Relaxed structures from a DFT study of Fe on Al's site at the intrinsic stacking fault on (111) in AlN (F-43m)

They can include metastable forms and reference structures, such as a clean host or a free molecule. Learned potentials proposed many of the starting structures, and made any amorphous part.

A guest at one site (Al131FeN132, net moment 5 μB), relaxed in r2SCAN:
264
Lattice="9.2705 -5.3523 0 0 10.7047 0 0 0 27.7095" pbc="T T T"
Al 4.636 -2.677 0.019
Al 7.726 -2.677 0.019
Al 0 -0.001 0.019
Al 3.091 -0.001 0.019
Al 6.181 -0.001 0.019
Al 1.546 2.675 0.019
Al 4.635 2.675 0.019
Al 7.726 2.675 0.019
Al 0.001 5.352 0.019
Al 3.091 5.352 0.019
Al 6.181 5.351 0.019
Al 1.546 8.028 0.019
N 4.636 -2.677 1.913
N 7.726 -2.677 1.914
N 0 -0.001 1.914
N 3.091 -0.001 1.914
N 6.181 -0.001 1.913
N 1.546 2.675 1.914
N 4.636 2.675 1.914
N 7.726 2.675 1.913
N 0 5.352 1.913
N 3.091 5.352 1.913
N 6.181 5.351 1.913
N 1.546 8.028 1.914
Al 6.181 -3.569 2.54
Al 1.546 -0.893 2.541
Al 4.636 -0.893 2.54
Al 7.726 -0.893 2.54
Al 0.001 1.783 2.541
Al 3.091 1.783 2.541
Al 6.181 1.783 2.54
Al 1.546 4.46 2.54
Al 4.636 4.459 2.54
Al 7.726 4.459 2.54
Al 0 7.136 2.54
Al 3.091 7.136 2.54
N 6.181 -3.569 4.435
N 1.546 -0.893 4.435
N 4.636 -0.893 4.435
N 7.726 -0.893 4.435
N 0.001 1.783 4.435
N 3.091 1.783 4.435
N 6.181 1.783 4.435
N 1.546 4.46 4.435
N 4.636 4.459 4.435
N 7.726 4.459 4.435
N 0 7.136 4.435
N 3.091 7.136 4.435
Al 7.726 -4.461 5.062
Al 3.091 -1.785 5.062
Al 6.181 -1.785 5.062
Al 1.546 0.891 5.062
Al 4.636 0.891 5.062
Al 7.726 0.891 5.062
Al 0.001 3.567 5.062
Al 3.091 3.567 5.062
Al 6.181 3.567 5.062
Al 1.546 6.244 5.062
Al 4.636 6.244 5.062
Al 0 8.92 5.062
N 7.726 -4.461 6.957
N 3.091 -1.785 6.957
N 6.181 -1.785 6.956
N 1.546 0.891 6.957
N 4.636 0.891 6.957
N 7.726 0.891 6.956
N 0.001 3.567 6.957
N 3.091 3.567 6.957
N 6.181 3.567 6.956
N 1.546 6.244 6.956
N 4.636 6.244 6.956
N 0 8.92 6.957
Al 4.636 -2.677 7.583
Al 7.726 -2.677 7.584
Al 0 -0.001 7.584
Al 3.091 -0.001 7.584
Al 6.181 -0.001 7.583
Al 1.546 2.675 7.584
Al 4.636 2.675 7.584
Al 7.726 2.675 7.583
Al 0 5.352 7.583
Al 3.091 5.352 7.583
Al 6.181 5.352 7.583
Al 1.546 8.028 7.584
N 4.636 -2.677 9.478
N 7.726 -2.677 9.478
N 0 -0.001 9.479
N 3.091 -0.001 9.479
N 6.181 -0.001 9.478
N 1.546 2.675 9.479
N 4.636 2.675 9.478
N 7.726 2.675 9.478
N 0 5.351 9.478
N 3.091 5.351 9.478
N 6.181 5.352 9.478
N 1.546 8.028 9.478
Al 6.18 -3.569 10.105
Al 1.546 -0.893 10.105
Al 4.636 -0.893 10.104
Al 7.726 -0.893 10.105
Al 0 1.783 10.105
Al 3.091 1.783 10.105
Al 6.181 1.783 10.105
Al 1.546 4.46 10.104
Al 4.636 4.46 10.105
Al 7.725 4.459 10.104
Al 0 7.135 10.105
Al 3.091 7.135 10.105
N 6.18 -3.569 11.999
N 1.546 -0.893 12
N 4.637 -0.893 11.998
N 7.725 -0.892 11.999
N 0 1.784 12
N 3.091 1.784 12
N 6.181 1.784 11.999
N 1.546 4.461 11.998
N 4.636 4.46 11.999
N 7.725 4.459 11.998
N 0 7.135 11.999
N 3.091 7.135 11.999
Al 3.092 -1.786 12.625
Al 6.181 -1.785 12.628
Al 1.546 0.891 12.626
Al 4.638 0.89 12.625
Al 7.726 0.891 12.628
Al 0 3.57 12.625
Al 3.091 3.57 12.625
Al 6.18 3.567 12.628
Al 9.269 3.566 12.625
Al 1.546 6.244 12.628
Al 4.636 6.244 12.628
Al 7.724 6.243 12.625
N 3.094 -1.786 14.508
N 6.182 -1.786 14.513
N 1.546 0.891 14.514
N 4.639 0.889 14.508
N 7.726 0.891 14.512
N 0.001 3.571 14.508
N 3.09 3.571 14.508
N 6.179 3.567 14.513
N 9.267 3.566 14.508
N 1.546 6.245 14.513
N 4.636 6.244 14.512
N 7.723 6.241 14.508
Al 9.266 -3.566 15.119
Al 4.637 -0.893 15.129
Al 7.726 -0.892 15.132
Al 3.096 1.786 15.119
Al 6.181 1.783 15.131
Al 1.546 4.461 15.129
Al 4.635 4.46 15.131
Al 7.725 4.459 15.129
Al 0 7.136 15.131
Al 3.091 7.136 15.131
Al 6.18 7.135 15.131
Al 1.546 9.806 15.119
N 9.218 -3.538 16.997
N 4.637 -0.894 17.017
N 7.722 -0.887 17.018
N 3.144 1.814 16.997
N 6.188 1.784 17.018
N 9.268 1.777 17.018
N 1.546 4.461 17.017
N 4.639 4.465 17.018
N 7.725 4.459 17.017
N 3.094 7.13 17.018
N 6.174 7.136 17.018
N 1.546 9.751 16.997
Al 6.182 -1.786 17.635
Al 9.268 -1.773 17.639
Fe 1.546 0.891 17.643
Al 4.648 0.888 17.639
Al 7.726 0.891 17.638
Al 3.094 3.579 17.639
Al 6.179 3.566 17.635
Al 9.262 3.559 17.639
Al 1.546 6.246 17.635
Al 4.636 6.244 17.638
Al 7.714 6.24 17.639
Al 3.1 8.911 17.639
N 3.093 -1.786 19.534
N 6.182 -1.786 19.532
N 4.638 0.89 19.534
N 7.726 0.891 19.534
N 0.001 3.57 19.534
N 3.09 3.57 19.534
N 6.18 3.567 19.532
N 9.269 3.567 19.534
N 1.546 6.245 19.532
N 4.636 6.244 19.534
N 7.724 6.242 19.534
N 1.546 0.891 19.601
Al 4.638 -2.678 20.162
Al 7.727 -2.678 20.161
Al 3.1 -0.006 20.171
Al 6.183 -0.002 20.162
Al 1.546 2.686 20.171
Al 4.635 2.675 20.161
Al 7.724 2.674 20.162
Al 6.179 5.35 20.162
Al 9.261 5.346 20.171
Al 0.001 5.354 20.162
Al 3.09 5.354 20.162
Al 1.546 8.029 20.161
N 4.637 -2.677 22.057
N 7.727 -2.678 22.056
N 3.095 -0.004 22.065
N 6.182 -0.002 22.057
N 1.546 2.681 22.065
N 4.635 2.675 22.056
N 7.724 2.675 22.057
N 9.266 5.349 22.065
N 0.001 5.353 22.057
N 3.09 5.353 22.057
N 6.18 5.35 22.057
N 1.546 8.029 22.056
Al 6.182 -3.57 22.684
Al 1.546 -0.892 22.686
Al 4.639 -0.895 22.688
Al 7.727 -0.893 22.684
Al 0.001 1.783 22.686
Al 3.09 1.783 22.686
Al 6.18 1.782 22.684
Al 1.546 4.463 22.688
Al 4.634 4.459 22.684
Al 7.723 4.458 22.688
Al 0 7.137 22.684
Al 3.091 7.137 22.684
N 6.181 -3.57 24.579
N 1.546 -0.893 24.581
N 4.637 -0.894 24.582
N 7.727 -0.893 24.579
N 0 1.783 24.581
N 3.091 1.783 24.581
N 6.18 1.783 24.579
N 1.546 4.461 24.582
N 4.635 4.459 24.579
N 7.724 4.459 24.582
N 0 7.136 24.579
N 3.091 7.136 24.579
Al 7.726 -4.462 25.207
Al 3.091 -1.785 25.207
Al 6.182 -1.786 25.207
Al 1.546 0.891 25.208
Al 4.636 0.891 25.207
Al 7.726 0.891 25.206
Al 0.001 3.568 25.207
Al 3.09 3.568 25.207
Al 6.179 3.567 25.207
Al 1.546 6.245 25.207
Al 4.636 6.244 25.206
Al 0 8.92 25.207
N 7.726 -4.461 27.102
N 3.091 -1.785 27.102
N 6.181 -1.785 27.102
N 1.546 0.891 27.102
N 4.636 0.891 27.102
N 7.726 0.891 27.101
N 0.001 3.568 27.102
N 3.091 3.568 27.102
N 6.18 3.567 27.102
N 1.546 6.244 27.102
N 4.636 6.244 27.101
N 0 8.92 27.102

A guest at one site (Al131FeN132, net moment 5 μB), relaxed in r2SCAN:
264
Lattice="9.2705 -5.3523 0 0 10.7047 0 0 0 27.7095" pbc="T T T"
Al 4.635 -2.677 0.016
Al 7.725 -2.676 0.016
Al 0 0 0.016
Al 3.09 0 0.016
Al 6.18 0 0.016
Al 1.545 2.676 0.016
Al 4.635 2.676 0.016
Al 7.726 2.676 0.016
Al 0 5.352 0.016
Al 3.09 5.352 0.016
Al 6.181 5.352 0.016
Al 1.545 8.028 0.016
N 4.635 -2.677 1.911
N 7.725 -2.676 1.911
N 0.001 0 1.91
N 3.09 0 1.911
N 6.18 0 1.91
N 1.545 2.676 1.911
N 4.635 2.676 1.911
N 7.726 2.676 1.911
N 0 5.352 1.911
N 3.09 5.352 1.91
N 6.181 5.352 1.911
N 1.545 8.028 1.911
Al 6.18 -3.569 2.539
Al 1.545 -0.892 2.537
Al 4.635 -0.892 2.537
Al 7.725 -0.892 2.538
Al 0 1.784 2.537
Al 3.09 1.784 2.537
Al 6.181 1.784 2.537
Al 1.545 4.46 2.537
Al 4.636 4.46 2.537
Al 7.726 4.461 2.538
Al 0 7.136 2.539
Al 3.09 7.135 2.538
N 6.181 -3.569 4.434
N 1.546 -0.893 4.432
N 4.635 -0.893 4.432
N 7.723 -0.891 4.432
N 0 1.784 4.432
N 3.09 1.784 4.432
N 6.181 1.784 4.432
N 1.545 4.46 4.432
N 4.636 4.46 4.432
N 7.728 4.461 4.432
N 0 7.136 4.434
N 3.09 7.134 4.432
Al 7.726 -4.46 5.061
Al 6.18 -1.784 5.061
Al 9.268 -1.783 5.057
Al 1.545 0.891 5.058
Al 4.636 0.891 5.058
Al 7.725 0.892 5.061
Al 3.09 3.569 5.058
Al 6.183 3.569 5.057
Al 1.545 6.243 5.061
Al 4.636 6.243 5.061
Al 0.001 8.921 5.061
Al 3.09 8.918 5.057
N 9.266 -1.782 6.949
N 6.185 3.571 6.949
N 3.09 8.915 6.949
N 7.727 -4.459 6.957
N 6.179 -1.784 6.957
N 1.545 0.892 6.954
N 4.635 0.892 6.954
N 7.724 0.893 6.957
N 3.09 3.568 6.954
N 1.545 6.242 6.957
N 4.636 6.242 6.957
N 0.002 8.921 6.957
Al 7.725 -2.675 7.584
Al 0.001 0 7.584
Al 3.09 -0.005 7.571
Al 6.18 0 7.584
Al 9.269 0 7.584
Al 1.541 2.678 7.571
Al 4.639 2.678 7.571
Al 7.727 2.677 7.584
Al 3.09 5.351 7.584
Al 6.182 5.352 7.584
Al 1.546 8.027 7.584
Al 4.635 8.027 7.584
N 7.719 -2.675 9.48
N 3.09 -0.059 9.459
N 6.181 -0.001 9.481
N 9.266 0.005 9.48
N 1.494 2.705 9.459
N 4.687 2.705 9.459
N 7.732 2.677 9.48
N 3.09 5.353 9.481
N 6.185 5.357 9.48
N 1.543 8.022 9.48
N 4.638 8.022 9.48
N -0.001 10.704 9.481
Al 6.181 -3.569 10.109
Al 9.259 -3.572 10.11
Al 4.644 -0.901 10.11
Al 7.727 -0.893 10.108
Fe 3.09 1.784 10.109
Al 6.192 1.781 10.11
Al 1.542 4.472 10.11
Al 4.639 4.472 10.11
Al 7.725 4.459 10.108
Al 0 7.136 10.109
Al 3.09 7.137 10.108
Al 1.537 9.804 10.11
N 6.181 -3.569 12.004
N 9.269 -3.569 12.004
N 4.637 -0.894 12.004
N 7.727 -0.893 12.004
N 6.182 1.783 12.004
N 1.545 4.462 12.004
N 4.636 4.462 12.004
N 7.725 4.459 12.004
N 0 7.136 12.004
N 3.09 7.137 12.004
N 1.543 9.811 12.004
N 3.09 1.784 12.07
Al 3.09 -1.783 12.632
Al 6.182 -1.786 12.633
Al 1.536 0.886 12.64
Al 4.645 0.886 12.64
Al 7.728 0.891 12.633
Al 0.001 3.567 12.632
Al 3.09 3.579 12.64
Al 6.18 3.567 12.632
Al 9.269 3.567 12.633
Al 1.545 6.246 12.633
Al 4.636 6.246 12.633
Al 7.724 6.243 12.633
N 3.09 -1.784 14.517
N 6.181 -1.785 14.518
N 1.54 0.889 14.524
N 4.641 0.889 14.524
N 7.727 0.891 14.518
N 0.001 3.568 14.517
N 3.09 3.574 14.524
N 6.18 3.568 14.517
N 1.545 6.245 14.518
N 4.636 6.245 14.518
N 7.725 6.244 14.518
N -0.001 8.92 14.518
Al 6.18 -3.569 15.136
Al 9.269 -3.568 15.138
Al 4.636 -0.894 15.138
Al 7.726 -0.893 15.135
Al 3.09 1.784 15.13
Al 6.182 1.784 15.138
Al 1.544 4.462 15.138
Al 4.637 4.462 15.138
Al 7.725 4.46 15.135
Al 0 7.136 15.136
Al 3.09 7.137 15.135
Al 1.544 9.811 15.138
N 6.18 -3.569 17.021
N 9.27 -3.568 17.022
N 4.635 -0.894 17.022
N 7.725 -0.892 17.021
N 3.09 1.784 17.018
N 6.182 1.784 17.022
N 1.544 4.461 17.022
N 4.636 4.461 17.022
N 7.726 4.46 17.021
N 0 7.136 17.021
N 3.09 7.136 17.021
N 1.545 9.811 17.022
Al 7.725 -4.461 17.639
Al 3.09 -1.785 17.639
Al 6.181 -1.785 17.639
Al 1.546 0.892 17.637
Al 4.635 0.892 17.637
Al 7.726 0.892 17.639
Al 0 3.568 17.639
Al 3.09 3.567 17.637
Al 6.181 3.568 17.64
Al 1.545 6.244 17.639
Al 4.635 6.244 17.639
Al 0 8.92 17.639
N 7.725 -4.461 19.534
N 3.09 -1.785 19.534
N 6.181 -1.785 19.534
N 1.545 0.892 19.532
N 4.635 0.892 19.532
N 7.726 0.892 19.534
N 0 3.568 19.534
N 3.09 3.568 19.532
N 6.181 3.568 19.534
N 1.545 6.244 19.534
N 4.635 6.244 19.534
N 0 8.92 19.534
Al 4.635 -2.676 20.161
Al 7.726 -2.677 20.161
Al 0 0 20.161
Al 3.09 0 20.16
Al 6.18 0 20.161
Al 1.545 2.676 20.16
Al 4.635 2.676 20.16
Al 7.726 2.676 20.161
Al 0 5.352 20.161
Al 3.09 5.352 20.161
Al 6.18 5.352 20.161
Al 1.545 8.028 20.161
N 4.635 -2.677 22.056
N 7.725 -2.676 22.056
N 0 0 22.055
N 3.09 0 22.055
N 6.18 0 22.055
N 1.545 2.676 22.055
N 4.635 2.676 22.055
N 7.726 2.676 22.056
N 0 5.352 22.056
N 3.09 5.352 22.055
N 6.18 5.352 22.056
N 1.545 8.028 22.056
Al 6.18 -3.569 22.683
Al 1.545 -0.892 22.682
Al 4.635 -0.892 22.682
Al 7.725 -0.892 22.682
Al 0 1.784 22.682
Al 3.09 1.784 22.682
Al 6.18 1.784 22.682
Al 1.545 4.46 22.682
Al 4.635 4.46 22.682
Al 7.726 4.46 22.682
Al 0 7.136 22.683
Al 3.09 7.136 22.682
N 6.18 -3.569 24.577
N 1.545 -0.892 24.577
N 4.635 -0.892 24.577
N 7.725 -0.892 24.577
N 0 1.784 24.577
N 3.09 1.784 24.577
N 6.18 1.784 24.577
N 1.545 4.46 24.577
N 4.635 4.46 24.577
N 7.726 4.46 24.577
N 0 7.136 24.577
N 3.09 7.136 24.577
Al 7.726 -4.46 25.204
Al 3.09 -1.785 25.204
Al 6.18 -1.784 25.204
Al 1.545 0.892 25.204
Al 4.635 0.892 25.204
Al 7.726 0.892 25.204
Al 0 3.568 25.204
Al 3.09 3.568 25.204
Al 6.181 3.568 25.204
Al 1.545 6.244 25.204
Al 4.635 6.244 25.204
Al 0 8.92 25.204
N 7.726 -4.46 27.099
N 3.09 -1.785 27.099
N 6.18 -1.784 27.099
N 1.545 0.892 27.098
N 4.635 0.892 27.098
N 7.726 0.892 27.099
N 0 3.568 27.099
N 3.09 3.568 27.098
N 6.181 3.568 27.099
N 1.545 6.244 27.099
N 4.635 6.244 27.099
N 0 8.92 27.099

A guest at one site (Al131FeN132, net moment 5 μB), relaxed in r2SCAN:
264
Lattice="9.2705 -5.3523 0 0 10.7047 0 0 0 27.7095" pbc="T T T"
Al 4.637 -2.677 0.018
Al 7.723 -2.664 0.02
Fe 0.001 0 0.019
Al 3.102 -0.003 0.02
Al 6.181 0 0.019
Al 1.549 2.688 0.02
Al 4.635 2.676 0.018
Al 7.717 2.668 0.02
Al 6.169 5.349 0.02
Al 0.001 5.354 0.018
Al 3.091 5.352 0.019
Al 1.554 8.02 0.02
N 4.637 -2.677 1.914
N 7.726 -2.674 1.915
N 3.093 -0.001 1.915
N 6.181 0 1.915
N 1.546 2.679 1.915
N 4.635 2.676 1.914
N 7.724 2.675 1.915
N 0.001 5.354 1.914
N 3.091 5.352 1.915
N 6.179 5.351 1.915
N 1.548 8.027 1.915
N 0.001 0 1.979
Al 6.182 -3.569 2.541
Al 4.638 -0.893 2.543
Al 7.726 -0.89 2.543
Al 3.09 1.784 2.541
Al 6.179 1.783 2.543
Al 1.545 4.463 2.543
Al 4.634 4.459 2.543
Al 0.001 7.138 2.541
Al 3.093 7.135 2.543
Al 1.554 -0.897 2.55
Al 0.001 1.794 2.55
Al 7.717 4.455 2.55
N 6.182 -3.569 4.437
N 1.55 -0.895 4.445
N 4.637 -0.893 4.438
N 7.726 -0.89 4.438
N 0.001 1.789 4.445
N 3.09 1.784 4.437
N 6.179 1.784 4.438
N 1.545 4.462 4.438
N 4.635 4.459 4.438
N 7.721 4.458 4.445
N 0.001 7.138 4.437
N 3.092 7.136 4.438
Al 7.726 -4.46 5.066
Al 3.094 -1.786 5.069
Al 6.182 -1.784 5.065
Al 1.545 0.892 5.066
Al 4.635 0.891 5.065
Al 7.726 0.893 5.065
Al 0.001 3.572 5.069
Al 3.089 3.568 5.065
Al 6.178 3.567 5.069
Al 1.546 6.246 5.065
Al 4.637 6.244 5.065
Al 0.001 8.921 5.066
N 7.726 -4.46 6.961
N 3.092 -1.785 6.962
N 6.182 -1.784 6.96
N 1.546 0.892 6.961
N 4.635 0.892 6.96
N 7.726 0.893 6.96
N 0.001 3.57 6.962
N 3.09 3.568 6.96
N 6.179 3.567 6.962
N 1.546 6.245 6.96
N 4.636 6.244 6.96
N 0.001 8.921 6.961
Al 4.637 -2.677 7.588
Al 7.726 -2.676 7.588
Al 0.001 0 7.588
Al 3.091 0 7.588
Al 6.181 0 7.587
Al 1.545 2.676 7.588
Al 4.635 2.676 7.588
Al 7.726 2.677 7.588
Al 0.001 5.354 7.588
Al 3.091 5.352 7.587
Al 6.181 5.352 7.588
Al 1.546 8.029 7.588
N 4.636 -2.676 9.482
N 7.726 -2.676 9.483
N 0.001 0 9.483
N 3.091 0 9.483
N 6.181 0 9.482
N 1.546 2.676 9.483
N 4.635 2.676 9.482
N 7.726 2.676 9.483
N 0.001 5.353 9.482
N 3.091 5.352 9.482
N 6.181 5.352 9.483
N 1.546 8.029 9.483
Al 6.181 -3.568 10.11
Al 1.546 -0.892 10.109
Al 4.636 -0.892 10.109
Al 7.726 -0.892 10.109
Al 0.001 1.784 10.109
Al 3.09 1.784 10.11
Al 6.181 1.784 10.109
Al 1.546 4.461 10.109
Al 4.636 4.46 10.109
Al 7.726 4.46 10.109
Al 0.001 7.137 10.11
Al 3.091 7.136 10.109
N 6.181 -3.568 12.004
N 1.546 -0.892 12.004
N 4.636 -0.892 12.003
N 7.726 -0.892 12.003
N 0.001 1.784 12.004
N 3.091 1.784 12.004
N 6.181 1.784 12.003
N 1.546 4.461 12.003
N 4.636 4.46 12.003
N 7.726 4.46 12.004
N 0.001 7.137 12.004
N 3.091 7.137 12.003
Al 7.726 -4.46 12.631
Al 3.091 -1.784 12.631
Al 6.181 -1.784 12.631
Al 1.546 0.892 12.631
Al 4.636 0.892 12.631
Al 7.726 0.892 12.631
Al 0.001 3.568 12.631
Al 3.091 3.568 12.631
Al 6.181 3.568 12.631
Al 1.546 6.245 12.631
Al 4.636 6.244 12.631
Al 0.001 8.921 12.631
N 7.726 -4.46 14.515
N 3.091 -1.784 14.515
N 6.181 -1.784 14.515
N 1.546 0.892 14.515
N 4.636 0.892 14.515
N 7.726 0.892 14.515
N 0.001 3.568 14.515
N 3.091 3.568 14.515
N 6.181 3.568 14.515
N 1.546 6.245 14.515
N 4.636 6.245 14.515
N 0.001 8.921 14.515
Al 6.181 -3.568 15.132
Al 1.546 -0.892 15.132
Al 4.636 -0.892 15.132
Al 7.726 -0.892 15.132
Al 0.001 1.784 15.132
Al 3.091 1.784 15.132
Al 6.181 1.784 15.132
Al 1.546 4.46 15.132
Al 4.636 4.46 15.132
Al 7.726 4.46 15.132
Al 0.001 7.137 15.132
Al 3.091 7.137 15.132
N 6.181 -3.568 17.018
N 1.546 -0.892 17.017
N 4.636 -0.892 17.017
N 7.726 -0.892 17.017
N 0.001 1.784 17.017
N 3.091 1.784 17.018
N 6.181 1.784 17.017
N 1.546 4.46 17.017
N 4.636 4.46 17.017
N 7.726 4.46 17.017
N 0.001 7.136 17.018
N 3.091 7.137 17.017
Al 7.726 -4.46 17.635
Al 3.091 -1.784 17.634
Al 6.181 -1.784 17.635
Al 1.546 0.892 17.635
Al 4.636 0.892 17.635
Al 7.726 0.892 17.635
Al 0.001 3.568 17.634
Al 3.091 3.568 17.635
Al 6.181 3.568 17.634
Al 1.546 6.244 17.635
Al 4.636 6.245 17.635
Al 0.001 8.921 17.635
N 7.726 -4.46 19.529
N 3.09 -1.784 19.529
N 6.181 -1.784 19.53
N 1.546 0.892 19.529
N 4.636 0.892 19.53
N 7.726 0.892 19.53
N 0.001 3.568 19.529
N 3.091 3.569 19.53
N 6.181 3.569 19.529
N 1.546 6.244 19.53
N 4.635 6.245 19.53
N 0.001 8.921 19.529
Al 4.635 -2.676 20.157
Al 7.726 -2.676 20.157
Al 0.001 0 20.157
Al 3.091 0 20.157
Al 6.181 0 20.158
Al 1.546 2.676 20.157
Al 4.637 2.677 20.157
Al 7.726 2.676 20.157
Al 0.001 5.351 20.157
Al 3.091 5.352 20.158
Al 6.181 5.353 20.157
Al 1.546 8.028 20.157
N 4.634 -2.675 22.051
N 7.726 -2.676 22.051
N 0.001 0 22.052
N 3.091 0.001 22.051
N 6.181 0 22.054
N 1.546 2.676 22.051
N 4.638 2.677 22.051
N 7.726 2.676 22.051
N 0.001 5.35 22.051
N 3.091 5.352 22.054
N 6.181 5.353 22.051
N 1.545 8.028 22.051
Al 6.179 -3.567 22.676
Al 1.546 -0.892 22.677
Al 4.635 -0.891 22.681
Al 7.726 -0.893 22.681
Al 0.001 1.785 22.677
Al 3.093 1.786 22.676
Al 6.182 1.784 22.681
Al 1.546 4.46 22.681
Al 4.636 4.461 22.681
Al 7.725 4.46 22.677
Al 0.001 7.134 22.676
Al 3.09 7.137 22.681
N 6.176 -3.565 24.568
N 1.546 -0.892 24.573
N 4.634 -0.891 24.576
N 7.726 -0.894 24.576
N 0.001 1.784 24.573
N 3.096 1.787 24.568
N 6.183 1.785 24.576
N 1.546 4.459 24.576
N 4.637 4.461 24.576
N 7.726 4.46 24.573
N 0.001 7.131 24.568
N 3.089 7.137 24.576
Al 7.722 -4.458 25.19
Al 3.09 -1.784 25.204
Al 6.179 -1.784 25.203
Al 1.549 0.894 25.19
Al 4.637 0.893 25.203
Al 7.726 0.891 25.203
Al 0.001 3.568 25.204
Al 3.092 3.569 25.203
Al 6.182 3.569 25.204
Al 1.545 6.243 25.203
Al 4.635 6.246 25.203
Al 0.001 8.916 25.19
N 7.675 -4.431 27.078
N 3.092 -1.785 27.1
N 6.177 -1.779 27.099
N 1.597 0.922 27.078
N 4.642 0.893 27.099
N 7.724 0.886 27.099
N 0.001 3.569 27.1
N 3.095 3.573 27.099
N 6.18 3.568 27.1
N 1.548 6.238 27.099
N 4.629 6.246 27.099
N 0.001 8.862 27.078
